Relaxed point defects in AlLiMg4CuAgIn2S10 (P1)

Each is one defect in a periodic cell, named by the atoms that it adds and removes. Nearby atoms may have rearranged, and its site needn't be the most stable one. Unless it was free, the lattice is the bulk crystal's, which may come from another functional.

Al in place of one S atom (Ag3Al4Cu3In6Li3Mg12S29, charge +5), relaxed in r2SCAN:
60
Lattice="2.1415 -10.2971 -0.0336 -9.2095 -5.1063 0.0329 -2.5548 -5.0441 -12.5534" pbc="T T T"
Al -7.178 -15.361 -12.492
Al -11.579 -10.217 -12.442
S -3.79 -12.12 -11.99
S -10.575 -12.168 -11.863
Mg -8.179 -12.018 -11.869
S -6.202 -17.296 -11.838
Mg -3.879 -16.697 -11.351
Mg -1.415 -11.843 -11.386
S -4.743 -8.506 -11.093
S -9.36 -19.077 -10.661
S -7.018 -13.821 -10.744
Cu -2.481 -8.254 -10.26
Cu -7.498 -17.946 -10.064
Cu -4.815 -12.993 -10.126
S -3.954 -15.077 -9.558
S -1.606 -10.251 -9.532
In -8.621 -14.498 -8.942
In -4.765 -9.305 -8.807
In -3.746 -4.717 -8.837
S -4.866 -11.642 -8.306
S -3.087 -7.084 -8.321
S -7.333 -16.829 -8.138
Al -8.573 -8.479 -7.651
Mg -5.009 -15.99 -7.61
Mg -2.571 -11.385 -7.52
S -6.416 -8.116 -7.207
S -1.423 -13.418 -7.029
S -8.461 -13.178 -6.926
Mg -1.364 -6.822 -6.641
Li -6.067 -12.664 -6.364
Li 0.615 -12.861 -6.08
S -9.395 -9.739 -6.097
Li -4.09 -7.956 -6.064
S -2.481 -9.704 -5.699
S -4.855 -14.713 -5.614
Mg -2.53 -14.336 -5.077
Mg -0.105 -9.433 -5.073
Mg -7.174 -9.322 -4.959
S -3.316 -6.115 -4.828
S -5.931 -11.254 -4.48
S 1.02 -11.384 -4.386
In -3.664 -10.813 -3.782
In -8.073 -5.612 -3.72
S -2.477 -12.869 -3.151
S -0.051 -7.841 -3.175
S -6.881 -7.718 -3.168
In -1.546 -5.982 -3.227
Ag -4.406 -7.145 -2.712
Ag -6.9 -12.246 -2.389
Ag -0.225 -12.139 -2.349
S -5.854 -14.489 -1.673
S -3.503 -9.367 -1.688
S -1.18 -4.123 -1.743
Mg -3.562 -13.788 -1.215
Mg -1.142 -8.79 -1.203
Mg -8.01 -8.701 -1.238
S -4.368 -5.506 -0.686
S -6.773 -10.646 -0.434
S 0.158 -10.644 -0.409
Al -2.251 -5.166 -0.012

Al in place of one S atom (Ag3Al4Cu3In6Li3Mg12S29, charge -1), loosely relaxed in r2SCAN:
60
Lattice="2.1415 -10.2971 -0.0336 -9.2095 -5.1063 0.0329 -2.5548 -5.0441 -12.5534" pbc="T T T"
Al -7.199 -15.384 -12.467
Al -4.674 -10.066 -12.51
Al -11.701 -10.136 -12.432
S -3.792 -12.071 -11.911
S -6.214 -17.317 -11.845
S -10.721 -12.065 -11.789
Mg -3.84 -16.834 -11.358
Mg -1.439 -11.655 -11.321
Mg -8.349 -11.624 -11.322
S -7.129 -13.788 -10.799
S -0.317 -13.808 -10.771
S -4.663 -8.584 -10.782
Cu -4.924 -13.22 -10.163
Cu -7.323 -18.392 -10.092
Cu -2.53 -8.034 -10.016
S -3.924 -15.231 -9.541
S -8.438 -10.098 -9.454
S -1.533 -10.075 -9.477
In -6.023 -9.744 -8.983
In -1.577 -14.872 -8.834
In -8.369 -14.848 -8.803
S -7.313 -16.97 -8.289
S -4.92 -11.816 -8.344
S -2.614 -6.657 -8.189
Mg -5.055 -16.36 -7.644
Mg -2.69 -11.205 -7.604
Mg -9.568 -11.169 -7.542
S -6.022 -8.158 -7.147
S -1.527 -13.266 -6.964
S -8.366 -13.209 -6.973
Li -6.026 -12.844 -6.438
Li 0.8 -12.8 -6.351
Li -3.791 -7.648 -6.305
S -4.985 -14.86 -5.764
S -2.581 -9.679 -5.685
S -9.455 -9.701 -5.571
Mg -7.004 -9.378 -5.271
Mg -2.732 -14.369 -5.118
Mg -0.23 -9.238 -5.102
S -6.015 -11.441 -4.508
S 0.855 -11.272 -4.536
S -3.905 -6.187 -4.306
In -3.784 -10.779 -3.827
In -8.123 -5.985 -3.763
In -1.512 -5.64 -3.718
Al -5.907 -7.579 -3.582
S -2.603 -12.882 -3.18
S -0.298 -7.724 -3.179
Ag -2.335 -2.033 -2.486
Ag -7.107 -12.327 -2.399
S -5.954 -14.471 -1.658
S -0.982 -4.143 -1.731
S -3.365 -9.551 -1.62
Ag -4.941 -7.502 -1.359
Mg -3.651 -13.814 -1.212
Mg -1.133 -8.694 -1.15
Mg -7.591 -8.364 -1.237
S 0.066 -10.697 -0.507
S -6.795 -10.636 -0.483
S -4.304 -5.31 -0.346

Al in place of one S atom (Ag3Al4Cu3In6Li3Mg12S29, charge -3), loosely relaxed in r2SCAN:
60
Lattice="2.1415 -10.2971 -0.0336 -9.2095 -5.1063 0.0329 -2.5548 -5.0441 -12.5534" pbc="T T T"
Al -7.282 -15.163 -12.485
Al -2.617 -5.074 -12.517
Al -4.943 -10.143 -12.308
S -6.207 -17.127 -12.095
S -3.888 -12.091 -11.779
S -10.757 -12.045 -11.85
Mg -1.549 -11.534 -11.264
Mg -6.012 -6.627 -11.197
S -0.451 -13.764 -10.914
Mg -8.495 -11.471 -10.916
S -7.158 -13.684 -10.785
Cu -7.445 -18.37 -10.62
S -4.748 -8.66 -10.623
Cu -2.514 -8.134 -10.113
Cu -4.992 -13.222 -9.998
S -3.896 -15.244 -9.463
S -1.38 -10.028 -9.395
Al -8.58 -9.49 -8.989
In -3.656 -4.581 -8.824
S -6.976 -17.218 -8.675
In -6.052 -9.773 -8.58
In -8.056 -14.892 -8.546
S -2.824 -6.787 -8.262
S -4.766 -11.866 -8.138
Mg -9.697 -11.711 -7.838
Mg -2.561 -11.164 -7.582
Mg -7.011 -6.234 -7.539
S -1.379 -13.244 -7.024
Li -8.216 -17.905 -6.661
S -9.156 -9.645 -6.744
S -8.322 -13.203 -6.612
S -5.8 -8.101 -6.587
Li -5.96 -12.783 -6.264
Li -3.566 -7.571 -6.055
S -4.803 -14.888 -5.687
S -2.469 -9.734 -5.591
Mg -7.326 -9.313 -5.057
Mg -4.58 -4.102 -5.064
Mg -0.174 -9.331 -4.873
S 0.975 -11.456 -4.594
S -6.011 -11.275 -4.391
S -3.252 -5.937 -4.379
In -0.724 -5.392 -3.869
In -3.754 -10.747 -3.757
In -8.127 -5.695 -3.795
S -2.614 -12.878 -3.166
S -7.005 -7.745 -3.072
S -0.242 -7.897 -2.97
Ag -4.611 -6.841 -2.502
Ag -2.31 -2.075 -2.482
Ag -7.12 -12.282 -2.361
S -5.971 -14.54 -1.724
S -3.651 -9.221 -1.725
S -1.295 -4.176 -1.447
Mg -5.779 -3.568 -1.165
Mg -8.194 -8.616 -1.131
Mg -1.328 -8.683 -1.048
S -0.075 -10.738 -0.481
S -6.872 -10.577 -0.449
S -4.567 -5.477 -0.263

Al in place of one S atom (Ag3Al4Cu3In6Li3Mg12S29, charge +2, atomic moments summing to 0.5 μB), relaxed in r2SCAN:
60
Lattice="2.1415 -10.2971 -0.0336 -9.2095 -5.1063 0.0329 -2.5548 -5.0441 -12.5534" pbc="T T T"
Al -7.323 -15.294 -12.454
Al -5.027 -10.255 -12.508
Al -0.443 -15.274 -12.443
S -6.253 -17.203 -11.899
S -3.937 -12.115 -11.845
S -10.752 -12.021 -11.816
Mg -3.904 -16.791 -11.259
Mg -1.561 -11.682 -11.302
Mg -8.364 -11.631 -11.271
S -0.295 -13.75 -10.762
S -4.829 -8.658 -10.828
S -7.183 -13.775 -10.743
Cu -2.624 -8.094 -10.156
Cu -7.287 -18.319 -10.106
Cu -4.983 -13.233 -10.05
S -1.569 -10.052 -9.5
S -3.898 -15.203 -9.409
S -8.378 -10.012 -9.417
In -5.983 -9.822 -8.915
In -8.406 -14.871 -8.793
In -1.508 -14.843 -8.81
S -2.477 -6.639 -8.384
S -7.263 -16.954 -8.255
S -4.884 -11.844 -8.204
Mg -5.06 -16.326 -7.594
Mg -2.631 -11.16 -7.598
Mg -9.463 -11.211 -7.534
S -1.387 -13.155 -7.022
S -8.304 -13.279 -6.903
S -5.89 -8.076 -6.828
Li -3.337 -7.767 -6.549
Li -6.014 -12.823 -6.317
Li -10.417 -7.648 -6.27
S -2.426 -9.749 -5.596
S -9.306 -9.718 -5.542
S -4.66 -15.209 -5.371
Mg -2.421 -14.091 -5.081
Mg -6.976 -9.413 -5.039
Mg -0.063 -9.357 -5.013
Al -5.527 -6.746 -4.909
S -3.439 -5.969 -4.831
S -8.08 -16.493 -4.416
S -5.903 -11.401 -4.398
In -3.656 -10.78 -3.727
In -1.202 -5.749 -3.695
In -8.105 -6.204 -3.16
S -0.256 -7.881 -3.059
S -2.509 -12.839 -3.029
Ag -5.808 -7.715 -2.569
Ag -7.099 -12.323 -2.385
Ag -0.117 -12.167 -2.442
S -3.818 -9.214 -1.723
S -1.332 -4.24 -1.697
S -5.973 -14.486 -1.628
Mg -1.418 -8.697 -1.099
Mg -5.785 -3.549 -1.091
Mg -8.294 -8.669 -0.954
S -4.583 -5.637 -0.614
S -6.921 -10.612 -0.486
S -0.045 -10.623 -0.429

Al in place of one S atom (Ag3Al4Cu3In6Li3Mg12S29, charge +4, atomic moments summing to 0.5 μB), loosely relaxed in r2SCAN:
60
Lattice="2.1415 -10.2971 -0.0336 -9.2095 -5.1063 0.0329 -2.5548 -5.0441 -12.5534" pbc="T T T"
Al -7.186 -15.354 -12.481
Al -11.634 -10.189 -12.437
S -3.807 -12.1 -11.971
S -6.214 -17.294 -11.839
S -10.607 -12.124 -11.815
Mg -8.209 -11.945 -11.707
Mg -3.882 -16.698 -11.372
Mg -1.433 -11.797 -11.369
S -4.766 -8.527 -11.077
S -0.201 -13.923 -10.716
S -7.046 -13.828 -10.728
Cu -2.537 -8.255 -10.215
Cu -4.845 -13.044 -10.13
Cu -7.432 -18.092 -10.044
S -3.963 -15.115 -9.533
S -1.567 -10.217 -9.506
In -8.505 -14.702 -8.859
In -4.806 -9.317 -8.812
In -3.75 -4.674 -8.839
S -4.848 -11.668 -8.315
S -3.103 -7.043 -8.301
S -7.298 -16.896 -8.121
Al -8.569 -8.809 -7.909
Mg -5.023 -16.091 -7.598
Mg -2.554 -11.372 -7.528
S -6.441 -8.196 -7.183
S -1.402 -13.402 -7.003
S -8.447 -13.179 -6.959
Mg -1.325 -6.806 -6.695
Li -6.046 -12.691 -6.371
Li 0.715 -12.788 -6.191
Li -4.077 -7.902 -6.065
S -9.4 -9.751 -5.939
S -2.475 -9.686 -5.703
S -4.833 -14.75 -5.632
Mg -0.093 -9.366 -5.064
Mg -7.122 -9.321 -4.97
Mg -4.644 -4.08 -5.026
S -3.338 -6.139 -4.697
S -5.906 -11.271 -4.481
S 0.979 -11.359 -4.402
In -3.645 -10.804 -3.772
In -8.102 -5.608 -3.736
In -1.265 -5.656 -3.582
S -6.951 -7.73 -3.16
S -0.075 -7.733 -3.215
S -2.487 -12.879 -3.147
Ag -4.5 -7.165 -2.663
Ag -6.908 -12.26 -2.388
Ag -0.227 -12.148 -2.352
S -5.864 -14.504 -1.669
S -3.51 -9.367 -1.681
S -1.164 -4.106 -1.738
Mg -1.172 -8.68 -1.251
Mg -3.567 -13.797 -1.202
Mg -8.018 -8.662 -1.177
S -4.41 -5.523 -0.633
S -6.784 -10.636 -0.438
S 0.106 -10.583 -0.446
Al -2.276 -5.171 -0.041

Al in place of one S atom (Ag3Al4Cu3In6Li3Mg12S29, charge -2, atomic moments summing to 0.4 μB), loosely relaxed in r2SCAN:
60
Lattice="2.1415 -10.2971 -0.0336 -9.2095 -5.1063 0.0329 -2.5548 -5.0441 -12.5534" pbc="T T T"
Al -7.252 -15.218 -12.51
Al -2.586 -5.057 -12.488
Al -4.924 -10.156 -12.32
S -6.208 -17.151 -11.969
S -10.745 -12.059 -11.865
S -3.902 -12.135 -11.827
Mg -1.564 -11.622 -11.335
Mg -5.966 -6.581 -11.209
Mg -8.486 -11.549 -10.981
S -0.419 -13.777 -10.842
S -7.135 -13.736 -10.764
S -4.708 -8.629 -10.673
Cu -7.48 -18.18 -10.361
Cu -2.504 -8.092 -10.127
Cu -4.94 -13.214 -10.007
S -1.467 -10.081 -9.46
S -3.902 -15.241 -9.435
Al -8.559 -9.592 -9.065
In -8.281 -14.88 -8.841
In -3.659 -4.599 -8.768
In -6.013 -9.634 -8.624
S -7.144 -16.958 -8.407
S -4.829 -11.802 -8.197
S -2.8 -6.813 -8.243
Mg -9.684 -11.75 -7.816
Mg -2.615 -11.208 -7.57
Mg -7.034 -6.134 -7.466
S -1.416 -13.256 -6.979
S -8.279 -13.441 -6.855
S -9.087 -9.665 -6.813
S -5.816 -8.032 -6.605
Li -10.417 -7.694 -6.474
Li -5.963 -12.768 -6.316
Li -3.57 -7.575 -6.038
S -4.816 -14.829 -5.618
S -2.479 -9.751 -5.614
Mg -7.306 -9.273 -5.059
Mg -4.592 -4.106 -4.997
Mg -0.161 -9.408 -4.949
S 0.984 -11.492 -4.524
S -6.03 -11.268 -4.433
S -3.243 -5.941 -4.371
In -0.73 -5.352 -3.885
In -3.765 -10.776 -3.777
In -8.124 -5.679 -3.742
S -2.605 -12.868 -3.109
S -0.211 -7.892 -3.104
S -6.972 -7.729 -3.066
Ag -4.584 -6.843 -2.488
Ag -7.113 -12.288 -2.386
Ag -2.308 -2.084 -2.407
S -5.949 -14.506 -1.679
S -3.638 -9.254 -1.732
S -1.268 -4.201 -1.456
Mg -1.295 -8.667 -1.163
Mg -8.172 -8.631 -1.152
Mg -5.763 -3.553 -1.108
S -0.042 -10.685 -0.474
S -6.848 -10.599 -0.45
S -4.552 -5.487 -0.253

Al in place of one Li atom (Ag3Al4Cu3In6Li2Mg12S30, charge +2), loosely relaxed in r2SCAN:
60
Lattice="2.1415 -10.2971 -0.0336 -9.2095 -5.1063 0.0329 -2.5548 -5.0441 -12.5534" pbc="T T T"
Al -11.716 -10.196 -12.469
Al -4.874 -10.2 -12.479
Al -7.221 -15.349 -12.448
S -10.679 -12.103 -11.854
S -3.847 -12.13 -11.909
S -6.199 -17.268 -11.819
Mg -3.808 -16.841 -11.32
Mg -8.305 -11.694 -11.282
Mg -1.49 -11.722 -11.324
S -0.252 -13.84 -10.82
S -4.742 -8.67 -10.779
S -7.093 -13.83 -10.722
Cu -7.274 -18.423 -10.076
Cu -4.892 -13.224 -10.121
Cu -2.548 -8.111 -10.115
S -3.848 -15.218 -9.478
S -8.339 -10.086 -9.451
S -1.527 -10.119 -9.485
In -3.601 -4.669 -8.874
In -8.411 -14.806 -8.809
In -5.953 -9.759 -8.822
S -4.853 -11.86 -8.274
S -2.516 -6.736 -8.265
S -7.304 -17.021 -8.178
Mg -4.935 -16.363 -7.6
Mg -9.485 -11.21 -7.624
Mg -2.651 -11.175 -7.588
S -1.296 -13.247 -6.951
S -5.94 -8.111 -6.979
S -8.299 -13.232 -6.931
Al -8.334 -17.893 -6.344
Li -5.98 -12.765 -6.349
Li -3.635 -7.675 -6.34
S -4.863 -14.834 -5.696
S -9.447 -9.546 -5.69
S -2.537 -9.732 -5.641
Mg -7.003 -9.181 -5.082
Mg -0.247 -9.207 -5.115
Mg -4.703 -4.062 -4.991
S 0.901 -11.366 -4.612
S -6.01 -11.267 -4.488
S -3.621 -6.133 -4.497
In -3.753 -10.787 -3.763
In -8.087 -5.644 -3.761
In -1.395 -5.67 -3.728
S -0.188 -7.74 -3.176
S -2.587 -12.872 -3.116
S -7.063 -7.757 -3.117
Ag -7.025 -12.237 -2.404
Ag -4.671 -7.14 -2.426
Ag -2.35 -2.01 -2.433
S -5.949 -14.499 -1.732
S -3.582 -9.368 -1.67
S -1.212 -4.211 -1.701
Mg -1.252 -8.69 -1.2
Mg -8.088 -8.684 -1.124
Mg -5.761 -3.528 -1.103
S 0.034 -10.678 -0.533
S -4.471 -5.514 -0.468
S -6.817 -10.653 -0.436

Al in place of one Li atom (Ag3Al4Cu3In6Li2Mg12S30, charge +1, atomic moments summing to 0.6 μB), loosely relaxed in r2SCAN:
60
Lattice="2.1415 -10.2971 -0.0336 -9.2095 -5.1063 0.0329 -2.5548 -5.0441 -12.5534" pbc="T T T"
Al -4.83 -10.223 -12.492
Al -7.206 -15.341 -12.444
Al -11.669 -10.162 -12.385
S -3.811 -12.154 -11.917
S -6.166 -17.235 -11.771
S -10.669 -12.118 -11.83
Mg -3.765 -16.846 -11.355
Mg -8.298 -11.695 -11.3
Mg -1.459 -11.725 -11.322
S -4.726 -8.685 -10.793
S -7.092 -13.823 -10.714
S -0.278 -13.838 -10.718
Cu -7.283 -18.43 -10.082
Cu -4.883 -13.228 -10.133
Cu -2.54 -8.129 -10.107
S -3.867 -15.246 -9.529
S -8.34 -10.095 -9.465
S -1.525 -10.139 -9.469
In -8.403 -14.823 -8.801
In -5.957 -9.756 -8.832
In -3.656 -4.7 -8.838
S -4.866 -11.858 -8.293
S -2.531 -6.755 -8.256
S -7.308 -17.037 -8.186
Mg -4.935 -16.362 -7.623
Mg -9.491 -11.23 -7.639
Mg -2.667 -11.196 -7.575
S -1.356 -13.292 -6.984
S -5.95 -8.117 -6.996
S -8.308 -13.246 -6.928
Al 0.811 -12.847 -6.43
Li -5.964 -12.772 -6.343
Li -3.66 -7.663 -6.327
S -4.765 -14.789 -5.837
S -9.445 -9.576 -5.723
S -2.587 -9.727 -5.644
Mg -0.265 -9.275 -5.13
Mg -7.017 -9.123 -5.05
Mg -4.701 -4.067 -4.977
S 0.721 -11.484 -4.714
S -6.044 -11.244 -4.478
S -3.602 -6.131 -4.477
In -6.1 -15.67 -3.809
In -3.776 -10.803 -3.755
In -1.366 -5.685 -3.744
S -0.171 -7.768 -3.203
S -7.132 -7.632 -3.166
S -2.599 -12.873 -3.09
Ag -4.753 -7.155 -2.458
Ag -7.006 -12.281 -2.38
Ag -2.331 -2.038 -2.441
S -3.57 -9.36 -1.668
S -1.171 -4.23 -1.707
S -5.843 -14.367 -1.459
Mg -1.216 -8.716 -1.216
Mg -8.04 -8.628 -1.178
Mg -5.684 -3.513 -1.023
S 0.093 -10.685 -0.541
S -4.422 -5.54 -0.473
S -6.806 -10.621 -0.431

Al in place of one Ag atom (Ag2Al4Cu3In6Li3Mg12S30, charge +2), loosely relaxed in r2SCAN:
60
Lattice="2.1415 -10.2971 -0.0336 -9.2095 -5.1063 0.0329 -2.5548 -5.0441 -12.5534" pbc="T T T"
Al -7.273 -15.275 -12.46
Al -4.828 -10.239 -12.512
Al -2.537 -5.061 -12.448
S -6.189 -17.188 -11.95
S -3.848 -12.149 -11.894
S -10.73 -12.102 -11.834
Mg -3.829 -16.831 -11.284
Mg -1.47 -11.709 -11.292
Mg -8.382 -11.702 -11.238
S -7.117 -13.774 -10.773
S -0.262 -13.825 -10.799
S -4.825 -8.713 -10.827
Cu -7.265 -18.332 -10.154
Cu -4.915 -13.233 -10.095
Cu -2.614 -8.112 -10.089
S -3.877 -15.219 -9.484
S -1.536 -10.091 -9.495
S -8.373 -10.039 -9.495
In -8.375 -14.868 -8.797
In -6.002 -9.759 -8.791
In -3.651 -4.597 -8.794
S -7.253 -16.965 -8.308
S -4.883 -11.844 -8.273
S -2.56 -6.704 -8.256
Mg -5.019 -16.349 -7.623
Mg -9.505 -11.193 -7.595
Mg -2.628 -11.249 -7.617
S -8.302 -13.228 -6.961
S -1.433 -13.293 -6.943
S -5.973 -8.101 -6.95
Li -8.322 -17.927 -6.367
Li -5.992 -12.787 -6.352
Li -3.665 -7.689 -6.353
S -4.822 -14.844 -5.67
S -2.478 -9.707 -5.691
S -9.387 -9.708 -5.591
Mg -0.134 -9.295 -5.12
Mg -7.038 -9.214 -5.075
Mg -4.68 -4.056 -5.027
S -5.984 -11.268 -4.454
S 0.988 -11.349 -4.49
S -3.674 -6.243 -4.222
In -3.692 -10.821 -3.901
In -6.004 -15.828 -3.788
In -1.235 -5.728 -3.744
S -2.545 -12.858 -3.122
S -0.184 -7.837 -3.14
S -6.789 -7.642 -3.012
Ag -0.16 -12.262 -2.468
Ag -7.033 -12.283 -2.413
Al -4.652 -7.137 -2.428
S -3.687 -9.142 -1.779
S -5.925 -14.495 -1.665
S -1.206 -4.224 -1.721
Mg -3.637 -13.784 -1.188
Mg -1.222 -8.71 -1.158
Mg -8.098 -8.655 -1.097
S -4.498 -5.679 -0.655
S 0.013 -10.69 -0.489
S -6.841 -10.637 -0.475

Al in place of one Ag atom (Ag2Al4Cu3In6Li3Mg12S30, charge +1, atomic moments summing to 0.6 μB), relaxed in r2SCAN:
60
Lattice="2.1415 -10.2971 -0.0336 -9.2095 -5.1063 0.0329 -2.5548 -5.0441 -12.5534" pbc="T T T"
Al -7.27 -15.288 -12.46
Al -4.805 -10.229 -12.465
Al -2.544 -5.051 -12.44
S -6.171 -17.196 -11.964
S -3.857 -12.168 -11.868
S -10.727 -12.073 -11.786
Mg -3.817 -16.82 -11.283
Mg -8.358 -11.71 -11.276
Mg -1.486 -11.717 -11.295
S -7.119 -13.786 -10.769
S -0.265 -13.818 -10.786
S -4.849 -8.705 -10.771
Cu -7.262 -18.326 -10.169
Cu -4.921 -13.239 -10.067
Cu -2.636 -8.125 -10.068
S -8.343 -10.034 -9.569
S -3.873 -15.225 -9.465
S -1.551 -10.114 -9.483
In -8.386 -14.876 -8.801
In -6.017 -9.744 -8.751
In -3.641 -4.615 -8.777
S -7.248 -16.96 -8.328
S -4.903 -11.843 -8.249
S -2.522 -6.705 -8.25
Mg -9.445 -11.18 -7.661
Mg -5.024 -16.344 -7.599
Mg -2.633 -11.291 -7.602
S -8.309 -13.242 -6.976
S -5.896 -8.051 -6.972
S -1.441 -13.334 -6.915
Li -3.609 -7.729 -6.357
Li -10.435 -7.65 -6.351
Li -6.017 -12.77 -6.326
S -9.167 -9.617 -5.845
S -4.863 -14.832 -5.654
S -2.443 -9.748 -5.699
Mg -0.123 -9.259 -5.08
Mg -6.946 -9.17 -5.089
Mg -4.69 -4.142 -4.996
S 0.966 -11.356 -4.488
S -5.961 -11.251 -4.432
S -3.859 -6.379 -4.288
In -3.662 -10.842 -3.897
In -1.314 -5.49 -3.915
In -6.025 -15.857 -3.768
S -0.249 -7.729 -3.202
S -2.525 -12.884 -3.118
S -6.901 -7.684 -2.943
Ag -7.124 -12.275 -2.448
Al -4.716 -7.183 -2.441
Ag -2.267 -2.008 -2.405
S -3.675 -9.179 -1.762
S -5.943 -14.48 -1.658
S -1.184 -4.18 -1.571
Mg -3.633 -13.81 -1.195
Mg -1.192 -8.643 -1.219
Mg -8.129 -8.682 -0.997
S -4.486 -5.688 -0.654
S -6.832 -10.668 -0.463
S 0.003 -10.65 -0.488

Al in place of one Cu atom (Ag3Al4Cu2In6Li3Mg12S30, charge +2), loosely relaxed in r2SCAN:
60
Lattice="2.1415 -10.2971 -0.0336 -9.2095 -5.1063 0.0329 -2.5548 -5.0441 -12.5534" pbc="T T T"
Al -7.267 -15.299 -12.481
Al -11.669 -10.209 -12.493
Al -4.853 -10.207 -12.497
S -3.853 -12.142 -11.896
S -6.224 -17.317 -11.835
S -10.675 -12.116 -11.845
Mg -8.317 -11.706 -11.328
Mg -1.524 -11.679 -11.331
Mg -5.882 -6.532 -11.268
S -7.11 -13.814 -10.754
S -4.75 -8.666 -10.786
S -9.409 -18.93 -10.739
Al -7.271 -18.36 -10.083
Cu -4.908 -13.216 -10.11
Cu -2.562 -8.113 -10.12
S -3.883 -15.219 -9.5
S -1.573 -10.123 -9.487
S -8.398 -10 -9.472
In -8.456 -14.803 -8.851
In -5.898 -9.676 -8.779
In -3.694 -4.647 -8.677
S -7.275 -16.989 -8.33
S -4.937 -11.832 -8.293
S -2.54 -6.726 -8.292
Mg -4.958 -16.318 -7.58
Mg -2.691 -11.229 -7.571
Mg -9.541 -11.223 -7.504
S -8.3 -13.256 -6.98
S -1.46 -13.251 -6.967
S -5.97 -8.077 -6.948
Li -5.993 -12.781 -6.327
Li -3.636 -7.655 -6.311
Li -1.306 -2.569 -6.275
S -4.867 -14.829 -5.673
S -2.524 -9.711 -5.671
S -9.36 -9.691 -5.64
Mg -0.204 -9.245 -5.091
Mg -7.043 -9.216 -5.037
Mg -4.689 -4.065 -5.015
S -5.961 -11.275 -4.473
S 0.909 -11.294 -4.528
S -3.611 -6.133 -4.463
In -3.695 -10.802 -3.808
In -8.172 -5.654 -3.782
In -1.34 -5.67 -3.793
S -0.197 -7.757 -3.158
S -2.514 -12.858 -3.121
S -7.034 -7.728 -3.103
Ag -7.04 -12.269 -2.445
Ag -4.647 -7.172 -2.424
Ag -2.266 -1.97 -2.422
S -5.909 -14.489 -1.706
S -3.551 -9.413 -1.659
S -1.213 -4.224 -1.699
Mg -8.104 -8.675 -1.169
Mg -1.235 -8.685 -1.205
Mg -5.721 -3.594 -1.223
S -6.833 -10.667 -0.454
S 0.069 -10.64 -0.472
S -4.458 -5.525 -0.456

Al in place of one Cu atom (Ag3Al4Cu2In6Li3Mg12S30, charge +1, atomic moments summing to 0.7 μB), loosely relaxed in r2SCAN:
60
Lattice="2.1415 -10.2971 -0.0336 -9.2095 -5.1063 0.0329 -2.5548 -5.0441 -12.5534" pbc="T T T"
Al -7.258 -15.262 -12.501
Al -11.665 -10.201 -12.492
Al -4.852 -10.201 -12.502
S -6.227 -17.306 -11.85
S -10.688 -12.116 -11.857
S -3.821 -12.115 -11.906
Mg -8.3 -11.741 -11.404
Mg -3.761 -16.815 -11.293
Mg -1.501 -11.632 -11.301
S -7.018 -13.735 -10.904
S -9.406 -18.925 -10.761
S -4.783 -8.654 -10.799
Cu -4.878 -13.206 -10.13
Cu -2.588 -8.101 -10.108
Al -9.38 -8.119 -10.044
S -3.893 -15.216 -9.486
S -8.372 -10.097 -9.526
S -1.671 -10.113 -9.476
In -8.416 -14.761 -8.788
In -5.907 -9.706 -8.786
In -3.703 -4.629 -8.667
S -7.22 -17.188 -8.266
S -4.97 -11.867 -8.28
S -2.532 -6.702 -8.294
Mg -4.987 -16.379 -7.599
Mg -2.72 -11.225 -7.598
Mg -9.541 -11.174 -7.477
S -1.492 -13.239 -6.942
S -5.931 -8.106 -6.94
S -8.338 -13.119 -6.816
Li -6.023 -12.798 -6.307
Li -3.605 -7.656 -6.324
Li -1.342 -2.566 -6.256
S -4.871 -14.865 -5.692
S -2.51 -9.716 -5.687
S -9.376 -9.644 -5.595
Mg -0.208 -9.209 -5.064
Mg -7.04 -9.229 -5.044
Mg -4.703 -4.088 -5.017
S -5.951 -11.281 -4.466
S 0.895 -11.276 -4.517
S -3.601 -6.142 -4.462
In -3.677 -10.81 -3.838
In -8.176 -5.665 -3.792
In -1.329 -5.676 -3.783
S -2.514 -12.872 -3.135
S -0.21 -7.76 -3.105
S -7.032 -7.737 -3.107
Ag -7.048 -12.266 -2.446
Ag -4.64 -7.191 -2.425
Ag -2.27 -1.967 -2.42
S -5.911 -14.497 -1.723
S -3.535 -9.439 -1.71
S -1.21 -4.211 -1.698
Mg -8.099 -8.676 -1.165
Mg -1.256 -8.685 -1.169
Mg -5.729 -3.57 -1.223
S -6.826 -10.659 -0.468
S 0.067 -10.634 -0.461
S -4.448 -5.498 -0.506

Al in place of one Mg atom (Ag3Al4Cu3In6Li3Mg11S30, charge +1), loosely relaxed in r2SCAN:
60
Lattice="2.1415 -10.2971 -0.0336 -9.2095 -5.1063 0.0329 -2.5548 -5.0441 -12.5534" pbc="T T T"
Al -7.217 -15.334 -12.47
Al -11.729 -10.184 -12.453
Al -4.875 -10.204 -12.448
S -6.193 -17.26 -11.896
S -10.68 -12.111 -11.896
S -3.84 -12.131 -11.876
Mg -3.831 -16.849 -11.293
Mg -8.321 -11.684 -11.277
Mg -1.466 -11.71 -11.311
S -7.109 -13.806 -10.767
S -0.251 -13.837 -10.825
S -4.767 -8.676 -10.73
Cu -7.269 -18.365 -10.118
Cu -4.904 -13.256 -10.091
Cu -2.543 -8.089 -10.119
S -3.871 -15.26 -9.456
S -8.383 -10.07 -9.451
S -1.509 -10.092 -9.502
In -8.354 -14.877 -8.806
In -6.021 -9.788 -8.801
In -3.633 -4.596 -8.821
S -7.246 -16.973 -8.287
S -4.872 -11.861 -8.257
S -2.544 -6.701 -8.275
Mg -5.033 -16.339 -7.579
Mg -9.495 -11.219 -7.59
Mg -2.615 -11.23 -7.621
S -1.419 -13.268 -7.005
S -8.31 -13.246 -6.951
S -6.055 -8.178 -6.808
Li -8.32 -17.917 -6.351
Li -6.013 -12.765 -6.338
Li -3.649 -7.645 -6.331
S -4.861 -14.821 -5.668
S -2.529 -9.703 -5.693
S -9.236 -9.683 -5.595
Mg -2.53 -14.334 -5.109
Mg -0.202 -9.253 -5.104
Al -7.075 -9.219 -5.046
S 0.872 -11.324 -4.504
S -6.022 -11.122 -4.497
S -3.552 -6.085 -4.497
In -6.072 -15.919 -3.84
In -3.671 -10.729 -3.789
In -1.308 -5.671 -3.726
S -2.621 -12.86 -3.163
S -7.045 -7.814 -3.237
S -0.192 -7.781 -3.141
Ag -0.234 -12.292 -2.459
Ag -4.656 -7.108 -2.484
Ag -7.025 -12.277 -2.441
S -5.923 -14.529 -1.722
S -3.584 -9.332 -1.691
S -1.222 -4.208 -1.671
Mg -8.088 -8.701 -1.162
Mg -1.245 -8.701 -1.16
Mg -5.747 -3.531 -1.143
S -6.811 -10.664 -0.479
S 0.019 -10.688 -0.488
S -4.471 -5.519 -0.476
